Relaxed crystal structures

Hf2AsN2 (P-3m1), relaxed in r2SCAN:
{"group": "P-3m1", "cell": {"a": 3.549, "c": 6.964}, "sites": [["As", "1a", 0, 0, 0], ["Hf", "2d", "1/3", "2/3", 0.31], ["N", "2d", "1/3", "2/3", 0.6266]]}

Hf2N2Se (P-3m1), relaxed in r2SCAN:
{"group": "P-3m1", "cell": {"a": 3.611, "c": 6.631}, "sites": [["Se", "1a", 0, 0, 0], ["Hf", "2d", "1/3", "2/3", 0.3049], ["N", "2d", "1/3", "2/3", 0.6308]]}

ScHf3N4Te2 (P-3m1), relaxed in r2SCAN:
{"group": "P-3m1", "cell": {"a": 7.234, "c": 7.329}, "sites": [["Te", "1a", 0, 0, 0], ["Te", "3e", 0.5, 0, 0], ["Sc", "2d", "1/3", "2/3", 0.6752], ["Hf", "6i", 0.1667, 0.8333, 0.3304], ["N", "2d", "1/3", "2/3", 0.3734], ["N", "6i", 0.1645, 0.8355, 0.6227]]}

ScHf3N4Te2 (P-3m1), relaxed in PBEsol:
{"group": "P-3m1", "cell": {"a": 7.187, "c": 7.245}, "sites": [["Te", "1a", 0, 0, 0], ["Te", "3e", 0.5, 0, 0], ["Sc", "2d", "1/3", "2/3", 0.6755], ["Hf", "6i", 0.1667, 0.8333, 0.3289], ["N", "2d", "1/3", "2/3", 0.3721], ["N", "6i", 0.165, 0.835, 0.624]]}

Hf4AsN4Te (P-3m1), relaxed in r2SCAN:
{"group": "P-3m1", "cell": {"a": 3.597, "c": 14.058}, "sites": [["As", "1a", 0, 0, 0], ["Te", "1b", 0, 0, 0.5], ["Hf", "2d", "1/3", "2/3", 0.1438], ["Hf", "2d", "1/3", "2/3", 0.6707], ["N", "2d", "1/3", "2/3", 0.3051], ["N", "2d", "1/3", "2/3", 0.821]]}

Hf4SbN4Te (P-3m1), relaxed in r2SCAN:
{"group": "P-3m1", "cell": {"a": 3.62, "c": 14.43}, "sites": [["Sb", "1a", 0, 0, 0], ["Te", "1b", 0, 0, 0.5], ["Hf", "2d", "1/3", "2/3", 0.163], ["Hf", "2d", "1/3", "2/3", 0.6584], ["N", "2d", "1/3", "2/3", 0.315], ["N", "2d", "1/3", "2/3", 0.8081]]}

Hf4AsN4Te (P-6m2), relaxed in r2SCAN:
{"group": "P-6m2", "cell": {"a": 3.6, "c": 14.031}, "sites": [["As", "1a", 0, 0, 0], ["Te", "1b", 0, 0, 0.5], ["Hf", "2h", "1/3", "2/3", 0.1417], ["Hf", "2i", "2/3", "1/3", 0.3277], ["N", "2h", "1/3", "2/3", 0.3038], ["N", "2i", "2/3", "1/3", 0.1776]]}

Hf4AsN4Te (P63/mmc), relaxed in r2SCAN:
{"group": "P6_3/mmc", "cell": {"a": 3.599, "c": 28.058}, "sites": [["Te", "2a", 0, 0, 0], ["As", "2b", 0, 0, 0.25], ["Hf", "4f", "1/3", "2/3", 0.0861], ["Hf", "4f", "1/3", "2/3", 0.8208], ["N", "4f", "1/3", "2/3", 0.1612], ["N", "4f", "1/3", "2/3", 0.9021]]}

Hf3ZrAsN4Te (P3m1), relaxed in r2SCAN:
{"group": "P3m1", "cell": {"a": 3.609, "c": 14.053}, "sites": [["As", "1a", 0, 0, 0], ["Te", "1a", 0, 0, 0.5022], ["Zr", "1b", "1/3", "2/3", 0.1427], ["Hf", "1c", "2/3", "1/3", 0.3296], ["Hf", "1c", "2/3", "1/3", 0.6729], ["Hf", "1b", "1/3", "2/3", 0.8581], ["N", "1b", "1/3", "2/3", 0.3068], ["N", "1c", "2/3", "1/3", 0.1801], ["N", "1b", "1/3", "2/3", 0.6972], ["N", "1c", "2/3", "1/3", 0.823]]}

Hf5Zr3As2N8Te2 (P3m1), relaxed in r2SCAN:
{"group": "P3m1", "cell": {"a": 3.613, "c": 28.126}, "sites": [["As", "1a", 0, 0, 0], ["As", "1a", 0, 0, 0.5011], ["Te", "1a", 0, 0, 0.2505], ["Te", "1a", 0, 0, 0.7494], ["Zr", "1b", "1/3", "2/3", 0.0716], ["Zr", "1b", "1/3", "2/3", 0.4294], ["Zr", "1b", "1/3", "2/3", 0.9284], ["Hf", "1b", "1/3", "2/3", 0.5722], ["Hf", "1c", "2/3", "1/3", 0.1648], ["Hf", "1c", "2/3", "1/3", 0.3363], ["Hf", "1c", "2/3", "1/3", 0.6645], ["Hf", "1c", "2/3", "1/3", 0.8352], ["N", "1c", "2/3", "1/3", 0.09], ["N", "1c", "2/3", "1/3", 0.411], ["N", "1c", "2/3", "1/3", 0.5896], ["N", "1c", "2/3", "1/3", 0.91], ["N", "1b", "1/3", "2/3", 0.1532], ["N", "1b", "1/3", "2/3", 0.3479], ["N", "1b", "1/3", "2/3", 0.6523], ["N", "1b", "1/3", "2/3", 0.8468]]}

Hf3ZrAsN4Te (P-3m1), relaxed in r2SCAN:
{"group": "P-3m1", "cell": {"a": 3.614, "c": 27.973}, "sites": [["As", "2c", 0, 0, 0.1225], ["Te", "2c", 0, 0, 0.3729], ["Zr", "2d", "1/3", "2/3", 0.0473], ["Hf", "2d", "1/3", "2/3", 0.1935], ["Hf", "2d", "1/3", "2/3", 0.7135], ["Hf", "2d", "1/3", "2/3", 0.5463], ["N", "2d", "1/3", "2/3", 0.9684], ["N", "2d", "1/3", "2/3", 0.7882], ["N", "2d", "1/3", "2/3", 0.2752], ["N", "2d", "1/3", "2/3", 0.4686]]}

Hf4AsN4Te (P-3m1), relaxed in r2SCAN:
{"group": "P-3m1", "cell": {"a": 3.605, "c": 27.923}, "sites": [["As", "2c", 0, 0, 0.1212], ["Te", "2c", 0, 0, 0.3725], ["Hf", "2d", "1/3", "2/3", 0.0467], ["Hf", "2d", "1/3", "2/3", 0.1923], ["Hf", "2d", "1/3", "2/3", 0.7143], ["Hf", "2d", "1/3", "2/3", 0.5465], ["N", "2d", "1/3", "2/3", 0.9687], ["N", "2d", "1/3", "2/3", 0.7892], ["N", "2d", "1/3", "2/3", 0.2743], ["N", "2d", "1/3", "2/3", 0.4685]]}

Hf4AsN4Te (P-6m2), relaxed in r2SCAN:
{"group": "P-6m2", "cell": {"a": 3.606, "c": 55.829}, "sites": [["Te", "1a", 0, 0, 0], ["Te", "1b", 0, 0, 0.5], ["Te", "2g", 0, 0, 0.3728], ["As", "2g", 0, 0, 0.1256], ["As", "2g", 0, 0, 0.2468], ["Hf", "2h", "1/3", "2/3", 0.0429], ["Hf", "2h", "1/3", "2/3", 0.2097], ["Hf", "2h", "1/3", "2/3", 0.2821], ["Hf", "2h", "1/3", "2/3", 0.4593], ["Hf", "2i", "2/3", "1/3", 0.0896], ["Hf", "2i", "2/3", "1/3", 0.163], ["Hf", "2i", "2/3", "1/3", 0.3288], ["Hf", "2i", "2/3", "1/3", 0.4127], ["N", "2h", "1/3", "2/3", 0.0806], ["N", "2h", "1/3", "2/3", 0.1707], ["N", "2h", "1/3", "2/3", 0.3235], ["N", "2h", "1/3", "2/3", 0.4206], ["N", "2i", "2/3", "1/3", 0.049], ["N", "2i", "2/3", "1/3", 0.202], ["N", "2i", "2/3", "1/3", 0.2916], ["N", "2i", "2/3", "1/3", 0.4521]]}

Hf4AsN4Te (Cmmm), relaxed in r2SCAN:
{"group": "Cmmm", "cell": {"a": 7.548, "b": 7.587, "c": 11.896}, "sites": [["As", "4g", 0.1683, 0, 0], ["Te", "4j", 0, 0.2745, 0.5], ["Hf", "8n", 0, 0.2292, 0.171], ["Hf", "8o", 0.2677, 0, 0.3251], ["N", "4k", 0, 0, 0.2674], ["N", "4l", 0, 0.5, 0.2266], ["N", "8m", 0.25, 0.25, 0.249]]}

Hf4AsN4Te (Pmmm), relaxed in r2SCAN:
{"group": "Pmmm", "cell": {"a": 3.563, "b": 4.112, "c": 12.611}, "sites": [["As", "1a", 0, 0, 0], ["Te", "1h", 0.5, 0.5, 0.5], ["Hf", "2s", 0.5, 0, 0.1716], ["Hf", "2r", 0, 0.5, 0.3081], ["N", "2t", 0.5, 0.5, 0.2201], ["N", "2q", 0, 0, 0.2657]]}

Hf2N2Te (Immm), relaxed in r2SCAN:
{"group": "Immm", "cell": {"a": 3.692, "b": 4.113, "c": 12.598}, "sites": [["Te", "2a", 0, 0, 0], ["Hf", "4j", 0.5, 0, 0.1839], ["N", "4i", 0, 0, 0.2701]]}
